Relaxed structures from a DFT study of an O vacancy near the interface of amorphous HfO2 on amorphous InGaZnO4

They can include metastable forms and reference structures, such as a clean host or a free molecule. Learned potentials proposed many of the starting structures, and made any amorphous part.

A reaction's end (Ga20H2Hf40In20O159Zn20, charge +2), relaxed in r2SCAN:
261
Lattice="11 0 0 0 11 0 0 0 26.3517" pbc="T T T"
O 7.887 1.049 0.01
O 6.096 8.398 0.038
In 1.719 9.362 0.23
O 4.335 5.765 0.421
O 5.175 0.102 0.458
Ga 0.864 4.373 0.719
O 3.44 8.315 0.682
In 9.504 2.225 0.885
O 10.386 5.65 0.918
Zn 5.247 2.051 1.004
O 0.212 8.016 1.095
O 7.614 9.803 1.518
Zn 6.992 7.551 1.597
O 7.185 5.465 1.674
O 0.739 10.344 1.832
In 1.877 1.083 1.944
In 4.831 9.617 1.853
In 9.694 9.621 1.863
O 0.745 2.879 1.979
O 1.849 5.399 1.977
Zn 7.28 0.625 2.071
O 3.67 2.179 2.198
O 6.668 2.461 2.307
Ga 8.987 5.552 2.267
In 3.628 6.638 2.263
O 8.803 7.505 2.294
Ga 0.634 6.795 2.444
O 9.265 0.873 2.62
O 9.225 3.696 2.652
O 5.371 7.79 2.769
O 3.188 10.476 2.849
Zn 2.956 3.804 2.89
Zn 6.201 4.234 2.887
O 1.961 7.859 3.116
O 4.516 4.908 3.44
O 5.846 10.909 3.394
O 10.46 5.968 3.648
Ga 1.586 9.64 3.586
Zn 4.217 0.968 3.734
In 0.108 3.882 3.802
Zn 8.151 2.485 3.862
O 10.357 9.332 3.92
O 1.221 0.65 4.104
O 7.68 6.018 4.513
In 9.144 7.642 4.524
In 10.192 0.416 4.606
O 2.006 4.032 4.577
In 5.807 7.226 4.755
Ga 6.838 10.418 4.839
O 3.683 6.848 4.906
O 6.754 3.303 5.01
O 7.309 8.693 4.961
O 8.167 0.719 5.221
O 10.194 2.663 5.196
O 3.731 1.754 5.409
O 2.063 9.452 5.439
In 3.662 4.832 5.547
Ga 7.269 4.837 5.873
In 2.022 0.635 6.108
Zn 5.42 2.19 6.076
Ga 3.004 8.023 6.106
O 5.974 0.107 6.33
O 5.644 5.635 6.299
O 9.919 7.543 6.484
O 10.961 10.759 6.501
O 4.768 8.474 6.697
Zn 0.404 8.814 6.777
Ga 10.629 3.067 6.95
Ga 7.732 0.996 7.089
O 0.08 4.781 7.414
O 8.336 4.902 7.381
O 1.839 7.434 7.386
Ga 4.883 10.144 7.468
O 0.994 1.936 7.623
O 3.301 4.499 7.574
Ga 9.764 6.106 7.575
O 6.457 2.268 7.702
Zn 5.544 6.965 7.734
O 3.148 10.722 7.718
O 9.188 2.177 7.77
Zn 1.754 5.61 8.069
O 8.452 10.609 8.072
In 10.398 0.399 8.445
O 7.191 7.255 8.691
O 0.608 9.538 8.838
In 7.787 3.479 8.92
O 5.744 10.4 9.05
Zn 2.009 2.265 9.19
In 7.562 9.18 9.238
Ga 4.188 4.524 9.274
O 4.508 6.433 9.265
O 10.263 6.664 9.324
Ga 2.393 9.988 9.266
Zn 5.484 1.373 9.445
O 3.925 2.664 9.572
O 3.639 8.89 10.045
O 6.088 4.466 10.058
O 2.41 5.362 10.117
Ga 10.906 8.32 10.053
O 2.154 0.454 10.304
O 7.153 1.966 10.268
O 10.087 0.922 10.421
O 9.04 3.951 10.567
In 6.318 6.59 10.563
Ga 3.157 7.112 10.557
O 9.283 9.021 10.587
Ga 9.645 5.675 10.767
O 1.331 2.734 10.983
O 1.384 7.861 11.073
O 6.514 8.759 11.093
Ga 4.935 9.807 11.133
O 5.064 0.639 11.34
In 8.278 0.639 11.322
Zn 0.635 0.562 11.56
In 3.391 1.817 11.584
Ga 1.714 4.394 11.645
O 8.183 6.389 11.618
Zn 6.725 3.337 11.709
O 0.002 5.191 11.918
O 4.543 6.7 11.895
O 3.484 3.887 12.202
In 9.864 3.203 12.411
In 8.552 8.41 12.501
O 0.308 9.921 12.597
O 4.272 9.368 12.828
O 7.88 2.147 12.877
Ga 4.463 5.204 12.927
Ga 1.043 8.268 12.949
O 8.086 10.486 12.994
O 10.716 1.513 13.204
O 6.186 4.492 13.242
O 2.623 0.988 13.334
O 10.377 7.445 13.366
O 2.026 6.647 13.453
O 1.136 3.868 13.616
Zn 5.55 8.278 13.634
Zn 7.787 5.76 13.677
O 7.24 7.586 13.842
Zn 10.16 10.664 13.895
O 9.374 4.55 13.998
Hf 0.23 5.695 14.121
Zn 3.221 10.274 14.098
Hf 1.365 2.06 14.44
Hf 7.351 0.957 14.566
O 1.853 8.795 14.748
O 4.266 5.467 14.784
O 5.576 2.254 15.077
Hf 3.026 7.122 15.292
Hf 5.678 4.21 15.443
O 8.854 10.843 15.363
O 0.579 0.271 15.518
O 4.764 8.18 15.466
O 5.976 10.794 15.628
O 8.342 2.332 15.707
O 7.349 5.236 15.728
O 1.648 5.638 15.83
O 2.793 2.547 15.86
O 0.016 2.757 15.939
O 10.192 5.949 15.928
O 3.21 10.691 16.016
Hf 9.234 4.182 16.182
Hf 4.431 1.164 16.436
Hf 9.902 1.099 16.53
O 7.656 7.86 16.731
Hf 1.317 9.7 16.657
Hf 6.011 9.105 16.884
O 10.839 8.211 17.082
O 2.463 7.787 17.179
Hf 0.587 6.351 17.426
Hf 1.658 3.249 17.481
O 5.521 4.376 17.475
O 10.816 4.261 17.714
Hf 7.009 6.209 17.707
O 10.329 10.538 17.764
O 5.84 1.384 17.915
O 8.317 4.562 17.959
O 5.354 7.413 18.01
Hf 9.08 8.704 18.087
O 3.441 2.229 18.237
O 7.528 10.033 18.209
O 9.29 1.885 18.304
O 2.164 10.205 18.363
O 4.921 9.959 18.451
O 0.97 1.825 18.64
O 2.01 5.031 18.569
Hf 5.232 2.982 19.032
Hf 3.561 8.465 19.022
H 3.802 5.498 19.079
O 8.143 7.132 19.119
Hf 9.703 3.674 19.341
H 4.434 5.855 19.26
O 10.548 6.189 19.311
Hf 6.346 0.155 19.645
Hf 9.926 0.379 19.64
Hf 2.582 0.769 19.666
O 1.707 7.734 19.715
O 10.045 9.085 19.871
O 6.927 2.387 20.022
O 4.58 1.271 20.318
Hf 1.289 5.763 20.368
O 8.516 4.717 20.573
O 3.047 9.9 20.594
O 8.192 10.992 20.598
O 0.695 0.175 20.683
O 0.299 4.056 20.72
O 4.292 7.612 20.738
O 9.799 2.08 20.777
O 4.953 3.97 20.828
Hf 9.202 6.627 20.926
Hf 0.828 9.084 21.04
O 2.354 2.214 21.23
O 6.003 9.996 21.406
Hf 7.149 3.61 21.649
O 0.121 7.074 21.73
O 7.92 7.898 21.781
Hf 0.459 2.257 21.857
Hf 4.538 5.879 21.931
O 2.441 5.874 21.995
O 6.507 5.471 22.179
Hf 4.115 2.301 22.328
Hf 4.19 9.286 22.271
Hf 7.955 9.834 22.302
O 10.107 9.618 22.498
O 2.113 8.675 22.59
O 4.004 0.267 22.819
O 6.081 2.353 22.874
O 8.988 5.814 22.886
O 8.481 3.125 23.15
O 4.094 4.282 23.217
O 5.073 7.486 23.172
O 0.677 0.838 23.434
O 0.323 3.397 23.501
Hf 1.463 6.995 23.49
Hf 7.286 6.83 23.584
O 8.554 0.248 23.875
O 7.342 8.848 24.044
O 3.244 2.13 24.266
Hf 9.648 4.43 24.297
Hf 10.393 10.471 24.336
O 6.12 0.307 24.55
Hf 7.31 2.007 24.55
O 3.929 9.32 24.53
O 0.06 6.034 24.623
O 2.955 6.364 24.629
O 5.878 5.849 24.846
Hf 4.12 0.277 24.902
O 0.602 8.64 24.854
Hf 1.188 2.087 25.017
Hf 4.009 4.363 25.223
O 8.446 6.358 25.303
Hf 4.551 7.449 25.379
O 8.258 3.581 25.622
O 5.551 3.061 25.702
Hf 7.265 10.048 25.781
O 10.767 0.843 25.871
O 10.738 3.395 25.91
Hf 10.13 7.305 25.883
O 9.297 9.304 25.861
O 2.263 3.71 26.01
O 2.368 0.439 26.118
Zn 6.932 4.91 26.203

A reaction's end (Ga20H2Hf40In20O159Zn20, charge +2), relaxed in HSE06:
261
Lattice="11 0 0 0 11 0 0 0 26.3517" pbc="T T T"
O 7.957 1.108 0.022
O 6.062 8.443 0.081
In 1.689 9.352 0.274
O 4.284 5.832 0.45
O 5.174 0.136 0.506
Ga 0.78 4.316 0.739
O 3.419 8.34 0.675
O 10.342 5.606 0.878
In 9.636 2.059 0.977
Zn 5.199 2.06 1.091
O 0.165 7.987 1.122
O 7.667 9.821 1.484
O 7.16 5.408 1.649
Zn 6.942 7.468 1.57
In 4.831 9.597 1.839
In 9.682 9.536 1.909
O 0.716 10.31 1.873
In 1.877 1.039 1.974
O 0.672 2.801 1.98
O 1.796 5.351 1.981
Zn 7.266 0.618 2.061
Ga 8.959 5.507 2.237
O 3.611 2.16 2.271
In 3.592 6.644 2.274
O 8.746 7.455 2.303
O 6.616 2.419 2.413
Ga 0.612 6.764 2.454
O 9.253 0.826 2.683
O 9.212 3.667 2.663
O 5.345 7.77 2.768
Zn 2.936 3.807 2.923
Zn 6.193 4.227 2.938
O 3.185 10.436 2.854
O 1.944 7.828 3.104
O 5.847 10.85 3.399
O 4.488 4.916 3.455
O 10.429 5.936 3.628
Ga 1.595 9.614 3.596
Zn 4.22 0.915 3.758
In 0.078 3.862 3.812
Zn 8.133 2.463 3.893
O 10.306 9.28 3.946
O 1.204 0.607 4.119
O 7.636 5.991 4.518
In 9.098 7.593 4.53
In 10.18 0.368 4.627
O 1.968 4.043 4.593
In 5.78 7.213 4.746
O 3.663 6.864 4.918
Ga 6.832 10.39 4.855
O 6.739 3.299 5.049
O 7.281 8.66 4.975
O 8.16 0.687 5.243
O 10.195 2.639 5.204
O 3.721 1.696 5.431
O 2.035 9.426 5.439
In 3.617 4.869 5.553
Ga 7.234 4.837 5.901
In 2.004 0.609 6.112
Zn 5.409 2.17 6.091
Ga 2.991 8.027 6.132
O 5.969 0.088 6.338
O 5.615 5.65 6.298
O 9.901 7.494 6.47
O 10.945 10.736 6.51
O 4.743 8.478 6.71
Zn 0.372 8.783 6.77
Ga 10.625 3.042 6.954
Ga 7.724 0.978 7.1
O 0.055 4.755 7.439
O 8.307 4.899 7.401
O 1.815 7.417 7.382
Ga 4.866 10.144 7.474
O 0.985 1.912 7.613
O 3.29 4.515 7.565
Ga 9.748 6.084 7.589
O 6.459 2.246 7.715
Zn 5.53 6.978 7.736
O 3.123 10.694 7.706
O 9.181 2.167 7.775
Zn 1.731 5.601 8.087
O 8.439 10.599 8.087
In 10.381 0.379 8.442
O 7.169 7.286 8.697
O 0.586 9.528 8.839
In 7.789 3.461 8.923
O 5.731 10.398 9.049
Zn 2.025 2.251 9.165
Ga 4.19 4.532 9.261
O 4.501 6.431 9.27
O 10.23 6.656 9.334
In 7.546 9.192 9.264
Ga 2.365 9.986 9.261
Zn 5.495 1.383 9.451
O 3.929 2.683 9.55
O 6.096 4.481 10.024
O 3.621 8.895 10.022
O 2.398 5.384 10.118
Ga 10.886 8.316 10.054
O 2.161 0.463 10.28
O 7.166 1.963 10.28
O 10.087 0.914 10.402
In 6.32 6.597 10.544
Ga 3.15 7.127 10.548
O 8.982 3.962 10.619
O 9.267 9.015 10.591
Ga 9.611 5.683 10.786
O 1.355 2.741 10.959
O 1.376 7.88 11.06
O 6.483 8.77 11.097
Ga 4.909 9.833 11.099
O 5.042 0.658 11.312
In 8.312 0.678 11.347
Zn 0.649 0.623 11.543
In 3.391 1.839 11.562
Ga 1.705 4.397 11.63
O 8.162 6.425 11.623
Zn 6.785 3.375 11.689
O 10.986 5.191 11.908
O 4.551 6.728 11.883
O 3.49 3.905 12.165
In 9.851 3.239 12.46
In 8.563 8.443 12.513
O 0.32 9.963 12.563
O 4.238 9.404 12.791
O 7.92 2.17 12.888
Ga 4.473 5.212 12.882
Ga 1.047 8.325 12.931
O 8.106 10.512 12.996
O 10.766 1.574 13.197
O 6.202 4.527 13.194
O 2.646 1.039 13.322
O 10.384 7.485 13.338
O 2.016 6.708 13.432
Zn 5.535 8.26 13.485
O 1.167 3.926 13.602
Zn 7.774 5.817 13.71
O 7.239 7.646 13.849
Zn 10.235 10.721 13.894
O 9.374 4.607 13.997
Hf 0.236 5.739 14.097
Zn 3.258 10.336 14.111
Hf 1.421 2.123 14.449
Hf 7.417 0.967 14.596
O 4.27 5.508 14.717
O 1.856 8.851 14.74
O 5.645 2.253 15.081
Hf 3.013 7.147 15.235
Hf 5.682 4.229 15.377
O 4.756 8.202 15.358
O 8.945 10.865 15.363
O 0.663 0.322 15.492
O 8.424 2.346 15.694
O 6.082 10.825 15.713
O 7.339 5.248 15.754
O 1.678 5.688 15.801
O 2.871 2.593 15.859
O 0.065 2.789 15.925
O 10.226 5.986 15.906
O 3.322 10.743 16.032
Hf 9.267 4.213 16.162
Hf 9.991 1.118 16.531
Hf 4.528 1.232 16.509
Hf 1.338 9.753 16.66
O 7.597 7.955 16.849
Hf 5.933 9.021 16.758
O 2.469 7.869 17.136
O 10.866 8.242 17.095
O 5.412 4.32 17.337
Hf 0.621 6.384 17.405
Hf 1.798 3.331 17.487
O 10.919 4.317 17.669
Hf 6.922 6.078 17.84
O 10.508 10.573 17.769
O 8.382 4.549 17.933
O 5.229 7.387 17.937
O 5.89 1.466 18.028
Hf 9.095 8.712 18.093
O 9.341 1.899 18.277
O 3.517 2.28 18.27
O 2.292 10.241 18.338
O 2.128 5.139 18.544
O 5.109 9.923 18.462
O 7.931 10.303 18.478
O 1.073 1.952 18.655
Hf 3.529 8.545 18.894
Hf 5.301 3.184 19.11
O 8.168 7.124 19.127
Hf 9.847 3.664 19.28
O 10.644 6.212 19.296
H 6.216 5.125 19.433
Hf 9.752 0.337 19.617
Hf 6.353 0.223 19.699
Hf 2.603 0.837 19.678
O 1.794 7.767 19.746
O 10.017 9.024 19.919
O 6.91 2.533 20.166
Hf 1.369 5.76 20.341
H 5.396 7.579 20.347
O 4.615 1.301 20.377
O 8.697 4.721 20.509
O 0.626 0.141 20.592
O 4.457 7.496 20.569
O 3.108 9.905 20.59
O 9.821 2.095 20.698
O 0.423 4.03 20.705
O 8.131 0.128 20.84
O 4.425 3.97 20.804
Hf 9.254 6.636 20.87
Hf 0.822 9.11 21.024
O 2.34 2.057 21.352
O 6.002 9.885 21.391
Hf 7.507 3.622 21.744
O 0.139 7.052 21.728
O 7.933 7.809 21.823
Hf 0.43 2.232 21.87
Hf 4.505 5.664 22.016
O 2.469 5.958 22.005
O 6.478 5.315 22.194
Hf 4.167 2.305 22.333
Hf 4.193 9.342 22.309
Hf 7.947 9.755 22.334
O 10.102 9.551 22.53
O 2.103 8.719 22.587
O 8.894 5.598 22.834
O 4.125 0.276 22.861
O 6.185 2.489 22.914
O 8.806 2.846 23.106
O 5.029 7.467 23.105
O 4.073 4.227 23.322
O 0.631 0.808 23.434
O 0.437 3.387 23.524
Hf 1.46 7.031 23.478
Hf 7.245 6.764 23.573
O 8.543 0.121 23.946
O 7.25 8.804 24.054
O 3.221 2.063 24.291
Hf 9.7 4.389 24.274
Hf 10.424 10.399 24.35
Hf 7.458 1.923 24.479
O 3.947 9.344 24.523
O 6.143 0.355 24.611
O 0.046 6.03 24.576
O 2.93 6.392 24.652
O 5.832 5.9 24.866
O 0.625 8.624 24.884
Hf 4.14 0.293 24.957
Hf 1.196 2.042 25.008
O 8.446 6.438 25.237
O 8.108 3.681 25.343
Hf 3.91 4.425 25.329
Hf 4.54 7.493 25.356
O 9.302 9.254 25.836
Hf 7.304 10.034 25.776
O 10.818 0.753 25.892
O 5.4 3.208 25.916
O 10.648 3.305 25.922
Hf 10.12 7.276 25.867
O 2.182 3.688 26.038
O 2.382 0.402 26.168
Zn 6.781 4.785 26.21

A reaction's end (Ga20H2Hf40In20O159Zn20, charge +2), relaxed in HSE06:
261
Lattice="11 0 0 0 11 0 0 0 26.3517" pbc="T T T"
O 7.874 1.044 0.056
O 5.972 8.443 0.071
In 1.64 9.347 0.239
O 4.263 5.788 0.437
O 5.149 0.117 0.487
O 3.356 8.322 0.686
Ga 0.852 4.316 0.755
O 10.324 5.572 0.824
In 9.506 2.138 0.936
Zn 5.223 2.052 1.044
O 0.136 7.981 1.102
Zn 6.96 7.523 1.545
O 7.616 9.763 1.501
O 7.159 5.43 1.661
In 4.806 9.58 1.825
In 9.666 9.564 1.887
O 0.713 10.31 1.861
In 1.869 1.045 1.97
O 0.759 2.851 2.037
O 1.797 5.388 1.987
Zn 7.248 0.579 2.083
O 3.637 2.155 2.236
Ga 8.968 5.504 2.222
In 3.587 6.625 2.265
O 8.761 7.449 2.299
O 6.612 2.415 2.397
Ga 0.606 6.791 2.449
O 9.238 0.833 2.648
O 9.212 3.655 2.644
O 5.333 7.756 2.756
O 3.182 10.446 2.848
Zn 2.925 3.776 2.932
Zn 6.165 4.228 2.859
O 1.934 7.837 3.119
O 5.84 10.84 3.405
O 4.484 4.899 3.452
O 10.43 5.926 3.607
Ga 1.598 9.621 3.587
Zn 4.227 0.927 3.739
In 0.083 3.866 3.818
Zn 8.115 2.47 3.878
O 10.282 9.291 3.933
O 1.197 0.602 4.115
O 7.646 5.974 4.529
In 9.092 7.593 4.515
In 10.171 0.37 4.611
O 1.976 4.041 4.61
In 5.786 7.18 4.721
O 3.671 6.853 4.918
Ga 6.821 10.371 4.861
O 7.267 8.641 4.977
O 6.755 3.261 5.084
O 8.157 0.665 5.241
O 10.194 2.637 5.202
O 3.727 1.686 5.426
O 2.038 9.427 5.438
In 3.627 4.858 5.556
Ga 7.238 4.816 5.905
In 2.006 0.602 6.104
Zn 5.414 2.149 6.102
Ga 2.991 8.02 6.123
O 5.618 5.632 6.3
O 5.974 0.069 6.355
O 9.9 7.484 6.458
O 10.942 10.733 6.504
O 4.733 8.466 6.729
Zn 0.368 8.778 6.752
Ga 10.63 3.032 6.951
Ga 7.73 0.962 7.096
O 0.056 4.746 7.44
O 8.307 4.885 7.414
O 1.81 7.412 7.373
Ga 4.86 10.13 7.487
O 0.988 1.902 7.618
O 3.294 4.515 7.576
Ga 9.747 6.075 7.58
O 6.465 2.22 7.74
Zn 5.531 6.966 7.733
O 3.124 10.701 7.712
O 9.187 2.152 7.774
Zn 1.733 5.597 8.075
O 8.442 10.589 8.099
In 10.385 0.372 8.442
O 7.178 7.274 8.691
O 0.58 9.518 8.838
In 7.809 3.435 8.938
O 5.728 10.376 9.069
Zn 2.035 2.232 9.167
Ga 4.192 4.516 9.271
O 4.531 6.404 9.291
O 10.24 6.649 9.329
In 7.56 9.175 9.269
Ga 2.359 9.968 9.252
Zn 5.523 1.385 9.453
O 3.937 2.669 9.547
O 3.627 8.863 9.974
O 6.119 4.446 10.054
O 2.409 5.382 10.132
Ga 10.892 8.303 10.055
O 2.175 0.439 10.291
O 7.202 1.933 10.308
O 10.104 0.895 10.412
In 6.351 6.564 10.533
O 9.021 3.934 10.619
Ga 3.166 7.115 10.554
O 9.276 9.004 10.612
Ga 9.637 5.658 10.774
O 1.375 2.726 10.967
Ga 4.917 9.841 11.031
O 1.384 7.88 11.067
O 6.488 8.753 11.099
O 5.066 0.66 11.305
In 8.341 0.645 11.38
Zn 0.663 0.605 11.549
In 3.406 1.819 11.56
Ga 1.727 4.386 11.641
O 8.189 6.397 11.616
Zn 6.791 3.331 11.715
O 10.998 5.18 11.916
O 4.58 6.691 11.911
O 3.522 3.885 12.153
In 9.878 3.226 12.469
In 8.584 8.425 12.538
O 0.348 9.97 12.601
O 4.204 9.386 12.696
O 7.958 2.151 12.92
Ga 4.511 5.161 12.908
Ga 1.064 8.322 12.934
O 8.196 10.504 13.062
O 10.812 1.575 13.223
O 6.224 4.476 13.245
Zn 5.502 8.173 13.309
O 2.713 1.041 13.354
O 2.014 6.689 13.433
O 10.401 7.482 13.354
O 1.213 3.932 13.589
Zn 7.785 5.78 13.671
O 7.21 7.604 13.799
Zn 10.276 10.73 13.943
O 9.401 4.589 14.025
Hf 0.232 5.726 14.104
Zn 3.309 10.304 14.076
Hf 1.475 2.138 14.446
Hf 7.503 0.985 14.653
O 4.264 5.448 14.749
O 1.894 8.846 14.73
O 5.711 2.277 15.167
Hf 3.004 7.095 15.218
O 4.72 8.176 15.195
O 0.742 0.354 15.547
Hf 5.688 4.233 15.472
O 9.033 10.899 15.459
O 8.497 2.373 15.749
O 7.355 5.298 15.733
O 6.133 10.841 15.681
O 1.653 5.645 15.802
O 2.926 2.606 15.872
O 0.144 2.844 15.924
O 10.22 6.017 15.927
O 3.454 10.669 16.023
Hf 9.301 4.242 16.221
Hf 4.538 1.24 16.531
Hf 10.089 1.19 16.616
Hf 5.798 9.043 16.602
Hf 1.41 9.743 16.64
O 7.568 8.122 16.68
O 10.904 8.303 17.02
O 2.494 7.819 17.118
Hf 0.638 6.422 17.411
Hf 1.78 3.345 17.486
O 5.535 4.352 17.467
Hf 7.006 6.276 17.623
O 10.873 4.281 17.72
O 5.259 7.307 17.747
O 10.482 10.615 17.84
Hf 9.114 8.902 17.904
O 8.376 4.7 17.966
O 5.902 1.373 18.072
O 9.341 1.983 18.33
O 3.521 2.225 18.269
O 2.314 10.23 18.318
O 5.097 9.773 18.436
O 1.085 1.855 18.526
O 2.11 5.161 18.522
O 7.944 10.406 18.498
O 8.208 7.305 18.909
Hf 3.532 8.386 18.967
Hf 5.355 3.073 19.168
O 10.639 6.183 19.23
Hf 9.717 3.812 19.382
H 5.868 6.119 19.512
Hf 2.56 0.816 19.609
O 1.624 7.819 19.635
Hf 9.634 0.432 19.662
H 6.464 5.682 19.709
Hf 6.253 10.966 19.683
O 9.949 8.983 19.866
O 7.092 3.138 20.095
Hf 1.353 5.789 20.336
O 4.784 1.326 20.399
O 4.117 7.173 20.426
O 0.575 0.181 20.556
O 0.45 4.017 20.638
Hf 9.285 6.995 20.624
O 3.094 9.876 20.571
O 4.395 3.989 20.728
O 8.806 5.03 20.714
O 9.771 2.168 20.775
O 7.991 0.174 20.864
Hf 0.804 9.145 20.994
O 2.372 2.029 21.291
O 5.936 9.75 21.369
O 0.08 7.122 21.671
Hf 0.466 2.226 21.844
Hf 7.557 3.853 21.932
Hf 4.383 5.755 21.891
O 7.988 7.798 21.912
O 6.351 5.461 22.081
O 2.301 5.868 22.09
Hf 4.184 2.348 22.319
Hf 4.114 9.338 22.337
Hf 7.899 9.788 22.389
O 10.033 9.629 22.475
O 2.043 8.706 22.557
O 4.112 0.274 22.841
O 6.18 2.595 22.901
O 4.912 7.474 23.103
O 8.492 5.311 23.241
O 8.756 2.772 23.281
O 4.01 4.241 23.268
O 0.64 0.798 23.42
O 0.445 3.357 23.515
Hf 1.359 7.029 23.492
Hf 7.102 6.79 23.58
O 8.473 0.096 23.989
O 7.13 8.835 24.044
O 3.235 2.066 24.272
Hf 10.369 10.431 24.347
Hf 9.738 4.228 24.374
O 10.846 6.06 24.491
O 3.847 9.346 24.537
O 6.098 0.351 24.577
Hf 7.311 1.992 24.59
O 2.808 6.422 24.694
O 5.728 5.834 24.837
Hf 4.114 0.29 24.944
O 0.548 8.637 24.864
Hf 1.223 2.007 25.018
Hf 3.988 4.361 25.268
O 8.211 6.642 25.433
Hf 4.432 7.47 25.376
O 8.227 3.587 25.648
O 5.497 3.069 25.756
Hf 7.252 10.03 25.775
O 10.776 0.757 25.872
Hf 10.016 7.279 25.882
O 9.264 9.287 25.855
O 10.752 3.257 25.973
O 2.239 3.675 26.03
Zn 6.961 4.989 26.145
O 2.352 0.418 26.156
